Relaxed structures from a DFT study of gaseous GeH2MeCl; name: chloro(methyl)germane

They can include metastable forms and fragments. An ion may have rearranged or come apart. Learned potentials proposed many of the starting structures.

The neutral form of GeH2MeCl (1 C, 1 Cl, 1 Ge and 5 H atoms, singlet), relaxed in ωB97X-D3(BJ):
8
pbc="F F F"
Ge -0.842 0.137 0.239
H -1.502 -1.004 1.02
H -1.136 1.492 0.892
C 1.049 -0.158 -0.068
H 1.586 -0.188 0.882
H 1.195 -1.104 -0.59
H 1.453 0.65 -0.68
Cl -1.803 0.175 -1.696

The cation of GeH2MeCl (1 C, 1 Cl, 1 Ge and 5 H atoms, charge +1, doublet), relaxed in ωB97X-D3(BJ):
8
pbc="F F F"
Ge -1.067 0.172 0.267
H -1.37 -1.096 1.045
H -0.982 1.556 0.886
C 1.162 -0.177 -0.109
H 1.442 -0.156 0.944
H 1.12 -1.142 -0.608
H 1.389 0.697 -0.716
Cl -1.695 0.145 -1.71

The anion of GeH2MeCl (1 C, 1 Cl, 1 Ge and 5 H atoms, charge -1, doublet), relaxed in ωB97X-D3(BJ):
8
pbc="F F F"
Ge -0.927 0.373 0.305
H -1.513 -0.892 1.012
H -0.769 1.391 1.555
C 0.963 -0.063 -0.111
H 1.522 -0.316 0.795
H 0.982 -0.902 -0.807
H 1.444 0.794 -0.592
Cl -1.703 -0.386 -2.156
